Relaxed surfaces of ZrOS (P4/nmm)

Miller indices refer to the conventional cell with roughly a = 3.6 Å, c = 6.4 Å. A slab's termination, or an adsorbate's site, needn't be the most stable one. Unless it was free, the lattice is the bulk crystal's, which may come from another functional.

A (001) slab (4 O, 4 S and 4 Zr atoms), relaxed in r2SCAN+rVV10:
12
Lattice="3.5914 0 0 0 3.5914 0 0 0 26.0871" pbc="T T F"
S 2.694 2.694 7.386
Zr 0.898 0.898 8.62
O 2.694 0.898 9.863
O 0.898 2.694 9.863
Zr 2.694 2.694 11.107
S 0.898 0.898 12.226
S 2.694 2.694 13.861
Zr 0.898 0.898 14.98
O 2.694 0.898 16.224
O 0.898 2.694 16.224
Zr 2.694 2.694 17.467
S 0.898 0.898 18.701
